Relaxed surfaces of Li2SiTiO5 (P4/nmm)

Miller indices refer to the conventional cell with roughly a = 6.4 Å, c = 4.4 Å. A slab's termination, or an adsorbate's site, needn't be the most stable one. Unless it was free, the lattice is the bulk crystal's, which may come from another functional.

A (101) slab (12 Li, 30 O, 6 Si and 6 Ti atoms), relaxed in r2SCAN:
54
Lattice="6.4262 0 0 0 7.7848 0 0 0 25.5812" pbc="T T F"
O 2.959 3.366 7.385
O 0.172 3.537 7.429
Li 2.819 1.442 7.811
Ti 4.82 3.406 8.017
Si 1.601 3.992 8.155
O 1.69 5.561 8.311
O 4.671 1.619 8.521
O 1.792 0.433 9.099
Li 0.388 6.574 9.184
Li 2.992 6.481 9.258
O 4.786 4.295 9.461
O 1.625 3.231 9.65
O 4.833 7.273 9.957
Si 4.806 1.108 10.078
Ti 1.636 1.464 10.46
O 6.141 1.681 10.796
Li 3.304 3.776 10.842
Li 6.352 3.769 10.81
O 3.532 1.691 10.905
O 0.315 5.778 11.08
O 2.945 5.782 11.11
Ti 4.845 6.06 11.533
Si 1.622 6.302 11.905
O 1.603 0.145 11.956
O 4.839 4.21 12.166
O 1.638 2.861 12.661
Li 6.405 1.036 12.768
Li 3.192 1.098 12.813
O 4.851 7.058 12.92
O 1.626 5.71 13.416
O 4.817 1.99 13.625
Si 4.835 3.617 13.676
Ti 1.632 3.859 14.048
O 3.528 4.142 14.501
O 6.158 4.138 14.471
O 0.319 0.444 14.676
Li 0.09 6.144 14.739
O 2.928 0.454 14.785
Li 3.139 6.151 14.771
Ti 4.849 0.671 15.121
Si 1.593 1.027 15.503
O 1.62 2.647 15.624
O 4.838 6.689 15.931
O 1.573 5.625 16.12
Li 6.205 3.439 16.324
Li 3.602 3.346 16.398
O 5.005 1.702 16.483
O 1.458 0.516 17.06
O 4.903 4.359 17.27
Si 4.815 5.927 17.426
Ti 1.607 6.514 17.565
Li 6.032 0.693 17.771
O 3.385 6.383 18.153
O 6.172 6.553 18.196

A (001) slab (12 Li, 30 O, 6 Si and 6 Ti atoms), relaxed in r2SCAN:
54
Lattice="6.4262 0 0 0 6.4262 0 0 0 27.8815" pbc="T T F"
Li 0.139 2.95 7.815
Li 3.074 2.95 7.815
O 1.607 1.913 8.32
O 4.82 2.818 8.479
O 0.277 4.654 8.583
O 2.936 4.654 8.583
O 4.82 0.209 8.713
Ti 4.82 4.829 9.127
Si 1.607 4.802 9.517
Si 4.82 1.579 9.558
Ti 1.607 1.672 10.02
O 1.607 6.175 10.391
O 3.504 1.675 10.513
O 6.136 1.675 10.513
O 1.607 3.559 10.593
O 4.82 4.703 10.836
Li 3.312 3.361 11.652
Li 6.327 3.361 11.652
Li 0.065 0.094 11.816
Li 3.148 0.094 11.816
O 1.607 1.49 12.641
O 4.82 0.308 13.001
O 4.82 2.952 12.976
O 0.284 4.869 12.992
O 2.93 4.869 12.992
Ti 4.82 4.828 13.535
Si 4.82 1.638 13.939
Si 1.607 4.851 13.942
Ti 1.607 1.615 14.347
O 3.497 1.655 14.889
O 6.143 1.655 14.889
O 1.607 3.521 14.88
O 1.607 6.165 14.905
O 4.82 4.703 15.24
Li 3.278 3.307 16.066
Li 6.361 3.307 16.066
Li 0.099 0.148 16.23
Li 3.114 0.148 16.23
O 1.607 1.49 17.046
O 4.82 0.346 17.288
O 0.291 4.888 17.368
O 2.922 4.888 17.368
O 4.82 2.962 17.49
Ti 4.82 4.885 17.862
Si 1.607 4.792 18.324
Si 4.82 1.589 18.364
Ti 1.607 1.616 18.754
O 1.607 3.422 19.169
O 3.49 1.441 19.298
O 6.149 1.441 19.298
O 1.607 6.031 19.403
O 4.82 5.126 19.561
Li 3.352 6.163 20.067
Li 6.287 6.163 20.067

A (301) slab (24 Li, 60 O, 12 Si and 12 Ti atoms), relaxed in r2SCAN:
108
Lattice="6.4262 0 0 0 14.6645 0 0 0 26.4143" pbc="T T F"
O 1.579 2.164 7.637
Li 3.39 6.003 7.849
Li 0.302 0.77 8.039
Li 2.841 0.761 8.043
O 1.567 14.071 8.021
O 3.501 4.066 8.202
O 4.796 1.609 8.336
O 4.708 7.08 8.262
O 0.17 11.815 8.344
O 3.042 11.862 8.335
Ti 1.568 3.69 8.357
O 6.129 4.044 8.38
O 1.681 8.787 8.622
Si 4.786 3.216 8.708
Si 1.595 12.654 8.712
Ti 4.817 12.207 8.889
O 1.764 5.863 9.209
Li 0.162 9.727 9.175
Li 3.104 9.773 9.354
O 4.834 13.79 9.617
Si 4.813 7.312 9.805
Ti 1.648 7.578 9.851
O 1.652 3.3 10.17
Li 0.098 4.919 10.248
O 4.797 10.877 10.172
Ti 4.783 1.069 10.319
O 6.182 8.077 10.278
O 2.869 0.934 10.391
O 0.277 1.018 10.421
O 4.708 2.977 10.373
Li 3.109 4.779 10.372
O 3.504 8.111 10.392
O 1.6 12.727 10.372
O 4.821 5.859 10.669
Si 1.605 1.831 10.874
O 1.608 9.963 11.31
Li 0.122 13.812 11.34
Li 3.064 13.807 11.38
Si 4.814 11.137 11.808
Ti 1.604 11.537 11.94
O 1.595 7.195 11.984
O 4.785 0.276 12.063
Li 0.126 8.554 12.139
Li 3.079 8.542 12.197
O 3.502 12.012 12.184
O 6.129 12.014 12.173
O 0.275 4.898 12.297
O 2.943 4.908 12.344
O 1.628 2.15 12.474
Ti 4.825 5.498 12.543
O 4.822 9.694 12.529
Si 1.598 5.777 12.722
O 1.61 13.964 12.922
Li 0.011 3.109 13.195
Li 3.224 3.107 13.219
O 4.823 6.917 13.493
Si 4.811 0.439 13.692
Ti 1.612 0.719 13.872
O 4.841 4.066 13.94
O 1.608 11.187 13.885
O 3.488 1.318 14.118
O 6.156 1.308 14.07
O 0.289 8.869 14.23
O 2.916 8.867 14.241
Li 6.292 12.339 14.217
Li 3.339 12.326 14.275
O 1.572 5.94 14.351
O 4.808 13.686 14.43
Ti 4.817 9.344 14.474
Si 1.601 9.744 14.606
Li 6.278 7.073 15.035
Li 3.335 7.069 15.074
O 4.821 10.917 15.105
Si 4.818 4.385 15.54
O 1.608 0.357 15.745
Li 6.322 1.437 16.042
O 1.495 3.239 16.041
O 3.49 5.198 15.993
O 6.082 5.282 16.023
O 4.813 8.153 16.042
O 0.291 12.77 16.022
Ti 1.57 5.147 16.095
O 2.969 12.804 16.137
Li 3.311 1.297 16.166
O 4.865 2.916 16.244
O 1.584 10.004 16.242
Ti 4.861 13.303 16.564
Si 1.6 13.569 16.609
O 1.621 7.091 16.797
Li 6.317 11.108 17.06
O 4.977 0.353 17.205
Li 3.375 11.154 17.239
Ti 1.604 8.674 17.525
Si 1.573 3 17.706
Si 4.808 8.227 17.702
O 4.894 12.094 17.793
O 2.916 2.172 18.034
Ti 4.781 2.526 18.057
O 1.583 4.607 18.078
O 6.255 9.018 18.079
O 3.383 9.066 18.07
O 0.288 2.15 18.212
O 1.494 13.801 18.153
Li 3.515 5.446 18.376
Li 6.054 5.455 18.371
O 4.78 6.809 18.393
Li 0.177 0.214 18.566
O 4.793 4.052 18.777

A (100) slab (8 Li, 20 O, 4 Si and 4 Ti atoms), relaxed in r2SCAN:
36
Lattice="4.3938 0 0 0 6.4262 0 0 0 27.5525" pbc="T T F"
Li 1.902 2.1 7.273
O 3.598 1.713 7.412
Si 4.346 1.667 8.795
O 0.964 3.024 8.804
O 0.915 0.3 8.857
Ti 0.453 4.888 9.142
O 3.158 4.869 9.263
O 3.478 1.691 10.194
Li 2.326 0.038 10.427
Li 2.338 3.324 10.441
O 0.993 4.864 10.92
Ti 3.98 1.669 12.111
O 3.444 6.203 12.148
O 1.284 1.652 12.159
O 3.44 3.562 12.166
Si 4.384 4.88 12.221
O 0.944 4.885 13.528
Li 2.173 0.088 13.75
Li 2.221 3.301 13.803
O 3.45 1.672 14.025
Si 0.01 1.667 15.332
O 0.954 0.349 15.386
O 0.95 2.989 15.405
Ti 0.414 4.882 15.442
O 3.109 4.865 15.393
O 3.401 1.651 16.632
Li 2.056 0.111 17.112
Li 2.068 3.251 17.126
O 0.916 4.904 17.359
O 1.236 1.656 18.289
Ti 3.941 1.674 18.41
O 3.479 3.513 18.695
O 3.43 6.238 18.749
Si 0.048 4.88 18.758
O 0.796 4.926 20.14
Li 2.492 5.313 20.28

A (110) slab (12 Li, 30 O, 6 Si and 6 Ti atoms), relaxed in r2SCAN with the first 22 atoms held:
54
Lattice="4.3938 0 0 0 9.0881 0 0 0 28.3321" pbc="T T F"
Li 2.197 0 11.894
Si 0 2.272 11.894
Li 2.197 4.544 11.894
Si 0 6.816 11.894
O 0.956 1.34 12.826
O 3.438 3.204 12.826
O 3.438 5.884 12.826
O 0.956 7.748 12.826
Ti 0.424 0 14.166
O 3.111 0 14.166
Li 2.197 2.272 14.166
O 1.283 4.544 14.166
Ti 3.97 4.544 14.166
Li 2.197 6.816 14.166
O 0.956 1.34 15.506
O 3.438 3.204 15.506
O 3.438 5.884 15.506
O 0.956 7.748 15.506
Li 2.197 0 16.438
Si 0 2.272 16.438
Li 2.197 4.544 16.438
Si 0 6.816 16.438
Li 3.9 6.74 7.506
O 2.074 6.589 8.027
Li 1.824 8.476 8
O 3.935 8.476 7.977
O 0.651 4.384 8.391
O 3.704 2.021 8.737
Si 4.202 3.395 9.345
Ti 1.761 5.527 9.336
Ti 4.08 0.094 9.579
O 1.439 0.176 9.722
Li 2.123 1.89 9.89
O 3.026 4.336 9.961
O 0.79 3.084 10.705
O 3.554 7.703 10.83
O 1.005 5.873 10.999
O 3.384 1.28 11.143
O 3.384 1.28 17.189
O 1.005 5.873 17.333
O 3.554 7.703 17.502
O 0.79 3.084 17.627
Li 2.123 1.89 18.442
O 3.026 4.336 18.372
O 1.439 0.176 18.61
Ti 4.08 0.094 18.754
Si 4.202 3.395 18.987
Ti 1.761 5.527 18.996
O 3.704 2.021 19.595
O 0.651 4.384 19.942
O 2.074 6.589 20.305
Li 1.824 8.476 20.332
O 3.935 8.476 20.355
Li 3.9 6.74 20.826

A (311) slab (24 Li, 60 O, 12 Si and 12 Ti atoms), relaxed in r2SCAN with the first 42 atoms held:
108
Lattice="7.7848 0 0 0.3449 12.6371 0 0 0 25.8128" pbc="T T F"
O 3.299 7.66 11.039
Si 1.499 1.381 11.062
O 7.656 1.42 11.085
Li 1.585 4.54 11.062
Si 1.671 7.699 11.062
Li 1.757 10.858 11.062
O 4.875 2.03 11.446
O 7.343 4.494 11.37
O 2.038 0.031 11.796
O 2.047 2.701 11.842
Ti 4.563 8.959 11.806
Li 4.237 6.101 11.984
Li 4.41 12.42 11.984
O 6.427 9.502 12.127
Ti 3.912 3.243 12.162
O 6.436 12.172 12.173
O 3.6 10.172 12.523
O 1.131 7.708 12.598
Li 6.717 1.344 12.906
O 5.176 4.543 12.929
Si 6.803 4.504 12.906
Li 6.89 7.663 12.906
O 0.819 10.783 12.883
Si 6.976 10.822 12.906
O 4.863 7.617 13.214
O 2.395 5.153 13.29
O 7.343 3.154 13.64
O 7.352 5.824 13.686
Ti 2.083 12.082 13.651
Li 1.585 2.906 13.829
Li 1.757 9.224 13.829
O 3.611 2.658 14.017
Ti 1.432 6.367 14.007
O 3.948 12.625 13.971
O 0.775 0.658 14.367
O 6.436 10.832 14.443
O 5.779 1.269 14.728
Si 4.151 1.308 14.751
Li 4.237 4.467 14.751
Si 4.324 7.627 14.751
O 2.696 7.666 14.774
Li 4.41 10.786 14.751
O 5.46 8.189 6.869
O 0.731 2.177 7.143
Si 6.076 9.492 7.374
Li 3.97 7.371 7.537
O 7.62 9.705 7.599
O 5.19 10.8 7.671
Li 6.781 2.919 7.818
O 2.217 8.173 7.911
Li 0.252 0.629 8.191
Ti 1.78 2.897 8.313
O 3.702 3.139 8.319
O 3.672 5.773 8.282
Li 1.956 6.212 8.541
Ti 1.494 9.549 8.535
O 6.297 1.386 8.91
O 2.813 10.829 8.897
O 0.863 4.256 8.982
Li 4.277 1.458 9.136
O 5.887 4.431 9.05
Si 4.227 4.524 9.06
Si 4.418 10.9 9.145
O 1.926 1.406 9.493
O 7.811 11.527 9.694
O 4.828 12.261 9.902
Ti 7.075 5.656 9.968
O 5.003 9.619 9.957
Ti 6.405 0.153 10.247
O 1.068 6.465 10.209
Li 6.558 2.852 10.341
O 1.11 9.074 10.325
Li 6.986 9.718 10.323
O 3.712 4.488 10.65
O 6.136 6.855 10.704
O 7.591 8.316 15.13
O 2.332 10.799 15.101
Ti 7.202 2.349 15.518
O 4.733 6.199 15.463
Li 6.883 6.369 15.584
O 4.911 8.843 15.67
O 1.259 3.038 15.768
Ti 6.709 9.626 15.817
O 1.227 5.745 15.877
Li 6.914 12.313 15.924
O 6.414 3.837 16.225
O 3.6 1.299 16.281
Li 1.53 1.075 16.497
Si 1.593 4.357 16.661
Si 1.82 10.661 16.685
O 7.953 10.727 16.682
Li 1.97 7.569 16.759
O 5.282 11.283 16.774
O 7.363 1.223 16.88
O 3.172 4.325 17.06
O 2.299 9.308 17.324
Ti 4.513 5.725 17.365
O 6.448 6.145 17.436
Li 4.008 8.849 17.498
O 2.396 11.998 17.477
Ti 4.238 12.506 17.499
Si 6.773 4.571 17.697
O 0.57 4.285 17.979
O 3.667 7.035 17.963
Li 4.294 2.743 18.067
Li 6.516 0.901 18.492
O 5.48 4.17 18.565
O 4.685 0.846 18.714
